Relaxed structures: P4/nmm NdOCl(001) on Amm2 BaTiO3(100)

1 cell of NdOCl(001) on 1 of BaTiO3(100), with [010] along [011]; the film is strained by −0.3% and −0.6% in the plane and +0.7% along its normal. The learned potential PET-MAD placed the film on the substrate, for up to three pairs of terminations. DFT then relaxed up to 6 Å on each side of the interface, with the rest of the substrate held and the rest of the film rigid, and the same atoms of each slab alone.

The interface (5 Ba, 6 Cl, 6 Nd, 21 O and 5 Ti atoms), relaxed in r2SCAN+rVV10:
43
Lattice="4.0134 0 0 0.0106 4.0134 0 0 0 53.76" pbc="T T F"
O 2.067 2.065 7.213
Ba 0.015 4.011 7.261
O 2.048 0.068 9.12
O 0.071 2.046 9.12
Ti 1.984 1.973 9.105
O 2.067 2.062 11.148
Ba 0.006 0.003 11.157
O 2.055 0.081 13.118
Ti 1.97 1.965 13.118
O 0.087 2.055 13.118
Ba 0.005 0.005 15.104
O 2.067 2.062 15.104
O 2.055 0.081 17.09
Ti 1.97 1.965 17.09
O 0.087 2.055 17.09
Ba 0.005 0.005 19.076
O 2.067 2.062 19.076
Ti 1.956 1.951 21.045
O 2.06 0.096 21.059
O 0.101 2.06 21.059
O 2.079 2.074 23.045
Ba 0.006 0.006 23.114
Ti 1.949 1.944 24.936
O 2.086 0.138 25.035
O 0.144 2.086 25.035
Cl 2.199 2.191 27.544
Nd 0.189 0.187 28.815
O 2.195 0.185 30.02
O 0.192 2.193 30.02
Nd 2.199 2.192 31.211
Cl 0.187 0.185 32.55
Cl 2.199 2.191 34.291
Nd 0.187 0.185 35.629
O 2.193 0.186 36.824
O 0.192 2.191 36.826
Nd 2.199 2.192 38.021
Cl 0.187 0.185 39.36
Cl 2.199 2.191 41.101
Nd 0.187 0.185 42.497
O 2.198 0.186 43.742
O 0.195 2.193 43.745
Nd 2.198 2.192 44.996
Cl 0.186 0.187 46.439

The strained slab of P4/nmm NdOCl(001) alone (6 Cl, 6 Nd and 6 O atoms), relaxed in r2SCAN+rVV10:
18
Lattice="4.0134 0 0 0.0106 4.0134 0 0 0 33.6" pbc="T T F"
Cl 2.2 2.194 7.37
Nd 0.188 0.187 8.794
O 2.195 0.187 9.987
O 0.193 2.194 9.987
Nd 2.2 2.194 11.181
Cl 0.188 0.187 12.523
Cl 2.199 2.193 14.264
Nd 0.188 0.186 15.603
O 2.194 0.188 16.798
O 0.193 2.193 16.8
Nd 2.2 2.194 17.995
Cl 0.188 0.187 19.334
Cl 2.199 2.193 21.075
Nd 0.188 0.187 22.471
O 2.199 0.188 23.716
O 0.196 2.195 23.719
Nd 2.199 2.194 24.97
Cl 0.187 0.189 26.413

The interface (5 Ba, 6 Cl, 6 Nd, 21 O and 5 Ti atoms), relaxed in r2SCAN+rVV10:
43
Lattice="4.0134 0 0 0.0106 4.0134 0 0 0 53.76" pbc="T T F"
O 2.101 0.146 6.776
O 0.157 2.097 6.775
Ti 1.956 1.95 6.895
Ba 0.008 0.006 8.693
O 2.075 2.068 8.774
O 2.066 0.1 10.761
Ti 1.951 1.947 10.777
O 0.108 2.064 10.761
Ba 0.005 0.005 12.742
O 2.067 2.062 12.742
O 2.055 0.081 14.728
Ti 1.97 1.965 14.728
O 0.087 2.055 14.728
Ba 0.005 0.005 16.713
O 2.067 2.062 16.713
O 2.055 0.081 18.699
Ti 1.97 1.965 18.699
O 0.087 2.055 18.699
Ba 0.008 0.008 20.663
O 2.063 2.059 20.675
O 2.044 0.065 22.693
O 0.068 2.045 22.693
Ti 1.988 1.984 22.715
Ba 0.006 0.008 24.551
O 2.06 2.058 24.619
Cl 3.975 0.036 27.828
Nd 1.972 2.042 29.195
O 1.967 0.036 30.388
O 3.978 2.042 30.388
Nd 3.973 0.036 31.583
Cl 1.972 2.042 32.914
Cl 3.973 0.035 34.655
Nd 1.971 2.042 35.994
O 1.967 0.035 37.19
O 3.978 2.043 37.189
Nd 3.973 0.036 38.386
Cl 1.972 2.042 39.724
Cl 3.973 0.035 41.465
Nd 1.971 2.042 42.861
O 1.969 0.037 44.109
O 3.982 2.043 44.107
Nd 3.973 0.036 45.36
Cl 1.97 2.044 46.804
